Relaxed structures: P3121 GaPO4(10-10) on C2/c Ta2O5(100)

1 cell of GaPO4(10-10) on 2 of Ta2O5(100), with [1-210] along [010]; the film is strained by −0.1% and −0.1% in the plane and +0.3% along its normal. The learned potential PET-MAD placed the film on the substrate, for up to three pairs of terminations. DFT then relaxed up to 6 Å on each side of the interface, with the rest of the substrate held and the rest of the film rigid, and the same atoms of each slab alone.

The interface (15 Ga, 120 O, 15 P and 24 Ta atoms), relaxed in r2SCAN+rVV10:
174
Lattice="4.8378 0 0 0 11.0218 0 0 0 56" pbc="T T F"
O 4.69 2.388 6.785
O 0.137 5.141 6.786
O 4.69 7.898 6.785
O 0.137 10.652 6.786
Ta 3.755 0.892 7.592
O 2.269 2.119 7.599
Ta 1.074 3.646 7.593
O 2.556 4.876 7.598
Ta 3.755 6.403 7.592
O 2.269 7.63 7.599
Ta 1.074 9.157 7.593
O 2.556 10.387 7.598
O 4.342 0.986 9.387
O 0.492 3.737 9.389
O 4.342 6.497 9.387
O 0.492 9.248 9.389
O 2.139 0.108 10.727
O 2.699 2.864 10.726
O 2.139 5.619 10.727
O 2.699 8.375 10.726
Ta 3.644 1.339 11.121
Ta 1.195 4.095 11.121
Ta 3.644 6.85 11.121
Ta 1.195 9.606 11.121
O 0.348 2.291 11.935
O 4.49 5.046 11.935
O 0.348 7.802 11.935
O 4.49 10.557 11.935
O 2.767 1.221 13.04
O 2.071 3.976 13.04
O 2.767 6.731 13.04
O 2.071 9.487 13.04
Ta 1.231 2.188 13.857
Ta 3.607 4.943 13.857
Ta 1.231 7.699 13.857
Ta 3.607 10.454 13.857
O 0.273 0.659 14.242
O 4.565 3.414 14.242
O 0.273 6.17 14.242
O 4.565 8.925 14.242
O 1.959 2.548 15.587
O 2.879 5.304 15.587
O 1.959 8.059 15.587
O 2.879 10.815 15.587
O 4.565 1.682 16.933
O 0.273 4.437 16.933
O 4.565 7.193 16.933
O 0.273 9.948 16.933
Ta 3.607 0.153 17.318
Ta 1.231 2.908 17.318
Ta 3.607 5.664 17.318
Ta 1.231 8.419 17.318
O 2.071 1.12 18.135
O 2.767 3.876 18.135
O 2.071 6.631 18.135
O 2.767 9.387 18.135
O 4.478 0.051 19.243
O 0.344 2.824 19.23
O 4.494 5.554 19.247
O 0.344 8.314 19.253
Ta 1.197 1.003 20.002
Ta 1.208 6.536 20.039
Ta 3.656 3.776 20.081
Ta 3.663 9.287 20.117
O 2.695 2.253 20.436
O 2.122 10.504 20.427
O 2.157 5 20.456
O 2.684 7.75 20.456
O 0.423 1.472 21.692
O 0.434 6.811 21.776
O 4.306 9.599 21.833
O 4.34 4.076 21.871
O 2.553 0.243 23.122
O 2.334 8.362 23.299
Ta 1.188 1.429 23.394
O 2.589 5.676 23.52
Ta 1.083 6.95 23.523
O 2.367 2.94 23.633
Ta 3.776 4.244 23.657
Ta 3.677 9.69 23.716
O 0.129 0.052 24.178
O 0.2 5.453 24.417
O 4.779 8.241 24.358
O 4.837 2.676 24.677
O 2.663 9.973 25.456
O 2.963 1.311 26.335
Ga 4.708 1.884 26.34
P 2.285 10.977 26.53
O 0.794 0.264 26.667
O 2.032 4.317 27.353
O 0.14 2.698 27.95
O 2.741 10.291 27.851
P 1.093 3.855 28.38
O 0.171 4.976 28.961
Ga 1.781 10.193 29.319
O 0.124 10.925 29.437
O 1.887 3.284 29.663
O 1.987 8.578 30.043
O 2.743 0.484 30.492
Ga 4.285 5.514 30.49
O 2.595 6.203 30.452
P 4.277 0.199 30.768
Ga 1.7 2.151 30.994
P 1.826 7.392 31.008
O 0.358 6.99 31.166
O 0.064 1.419 31.427
O 4.41 9.974 31.633
O 4.254 4.142 31.742
O 2.341 7.843 32.391
O 2.478 2.537 32.591
P 3.353 3.755 32.925
Ga 3.355 9.268 32.923
O 2.477 4.971 33.26
O 2.346 10.694 33.457
O 4.259 3.345 34.089
O 4.36 8.644 34.303
O 0.327 0.487 34.623
O 0.089 6.208 34.645
P 1.789 0.08 34.824
Ga 1.787 5.589 34.824
Ga 4.21 1.919 35.232
P 4.205 7.431 35.233
O 2.51 1.3 35.416
O 2.743 7.023 35.432
O 1.94 9.884 35.747
O 1.838 4.165 35.967
O 4.76 7.843 36.599
O 0.059 2.537 36.798
P 0.934 3.755 37.132
Ga 0.936 9.268 37.131
O 0.058 4.971 37.468
O 4.765 10.694 37.665
O 1.84 3.345 38.297
O 1.941 8.644 38.511
O 2.746 0.487 38.831
O 2.507 6.208 38.853
P 4.208 0.08 39.032
Ga 4.206 5.589 39.031
Ga 1.791 1.919 39.44
P 1.787 7.431 39.44
O 0.092 1.3 39.623
O 0.324 7.023 39.64
O 4.359 9.884 39.955
O 4.257 4.165 40.175
O 2.341 7.843 40.806
O 2.478 2.537 41.006
P 3.353 3.755 41.34
Ga 3.355 9.268 41.339
O 2.477 4.971 41.675
O 2.346 10.694 41.873
O 4.261 3.357 42.512
O 4.309 8.561 42.727
O 0.04 6.133 42.985
O 0.329 0.468 43.059
P 1.795 0.077 43.252
Ga 1.699 5.378 43.273
P 4.204 7.34 43.624
Ga 4.242 1.944 43.702
O 2.566 1.249 43.836
O 2.683 7.016 43.945
O 1.934 9.882 44.176
O 1.949 4.003 44.364
O 0.009 7.679 44.981
Ga 1.701 8.413 45.148
O 0.187 2.424 45.231
P 1.097 3.607 45.655
O 0.111 4.853 45.731
O 1.907 3.366 46.843
O 2.213 8.557 46.819
Ga 4.504 5.899 47.08
O 2.765 6.178 47.178
P 2.139 7.425 47.941
O 0.636 7.007 48.037
O 2.761 7.838 49.185

The strained slab of P3121 GaPO4(10-10) alone (15 Ga, 60 O and 15 P atoms), relaxed in r2SCAN+rVV10:
90
Lattice="4.8378 0 0 0 11.0218 0 0 0 38.4" pbc="T T F"
O 2.39 10.638 7.245
O 0.336 0.638 8.395
P 1.546 10.693 8.416
O 1.085 9.393 9.179
O 1.415 3.374 9.332
Ga 4.08 1.094 9.726
O 2.451 0.219 9.801
P 0.714 3.537 10.604
O 4.347 2.498 10.792
O 0.069 4.924 10.906
Ga 1.571 9.873 10.872
O 0.013 10.856 11.342
O 1.652 3.303 11.861
O 2.1 8.672 12.07
O 2.667 6.257 12.408
O 2.766 0.456 12.534
Ga 4.338 5.521 12.497
P 4.255 0.123 12.767
Ga 1.778 1.996 13.041
P 1.895 7.431 12.983
O 0.422 7.031 13.078
O 0.143 1.264 13.45
O 4.435 9.855 13.555
O 4.29 4.156 13.744
O 2.384 7.841 14.39
O 2.521 2.535 14.59
P 3.396 3.753 14.924
Ga 3.397 9.266 14.923
O 2.519 4.969 15.259
O 2.389 10.693 15.457
O 4.301 3.343 16.089
O 4.402 8.642 16.303
O 0.369 0.485 16.622
O 0.131 6.206 16.645
P 1.831 0.078 16.823
Ga 1.83 5.587 16.823
Ga 4.253 1.917 17.232
P 4.248 7.429 17.232
O 2.553 1.298 17.415
O 2.785 7.021 17.432
O 1.982 9.882 17.747
O 1.881 4.163 17.967
O 4.803 7.841 18.598
O 0.102 2.535 18.798
P 0.977 3.753 19.132
Ga 0.978 9.266 19.131
O 0.101 4.969 19.467
O 4.808 10.693 19.665
O 1.882 3.343 20.297
O 1.983 8.642 20.511
O 2.788 0.485 20.83
O 2.55 6.206 20.852
P 4.25 0.078 21.031
Ga 4.249 5.587 21.031
Ga 1.834 1.917 21.44
P 1.829 7.429 21.44
O 0.134 1.298 21.623
O 0.366 7.021 21.64
O 4.401 9.882 21.954
O 4.3 4.163 22.174
O 2.384 7.841 22.806
O 2.521 2.535 23.006
P 3.396 3.753 23.34
Ga 3.397 9.266 23.338
O 2.519 4.969 23.675
O 2.389 10.693 23.872
O 4.304 3.356 24.512
O 4.352 8.559 24.726
O 0.082 6.131 24.984
O 0.371 0.466 25.059
P 1.837 0.075 25.251
Ga 1.741 5.376 25.272
P 4.246 7.338 25.624
Ga 4.285 1.942 25.701
O 2.608 1.248 25.835
O 2.725 7.014 25.944
O 1.976 9.88 26.175
O 1.991 4.002 26.363
O 0.051 7.678 26.98
Ga 1.744 8.411 27.148
O 0.23 2.422 27.23
P 1.139 3.605 27.654
O 0.154 4.851 27.73
O 1.949 3.364 28.842
O 2.255 8.556 28.818
Ga 4.547 5.897 29.079
O 2.808 6.176 29.178
P 2.182 7.423 29.941
O 0.678 7.005 30.037
O 2.804 7.836 31.184
